Relaxed structures from a DFT study of the gas-phase oxidative addition Ir(CH2CHCH2)(CO)2 + HCl → IrH(CH2CHCH2)Cl(CO)2

They can include metastable forms and fragments. Learned potentials proposed many of the starting structures.

A free molecule (5 C, 1 Cl, 6 H, 1 Ir and 2 O atoms, singlet), relaxed in ωB97X-D3(BJ):
15
pbc="F F F"
Ir 0.082 0.416 0.463
C 0.931 -0.476 -1.361
H 0.522 0.173 -2.141
H 2 -0.699 -1.424
C 0.095 -1.426 -0.718
H 0.558 -2.28 -0.214
C -1.252 -1.099 -0.412
H -1.809 -1.786 0.231
H -1.842 -0.502 -1.114
C -1.096 0.935 1.891
O -1.82 1.227 2.714
C 1.501 1.679 0.761
O 2.348 2.422 0.9
Cl -1.02 2.013 -1.029
H 0.802 -0.596 1.453
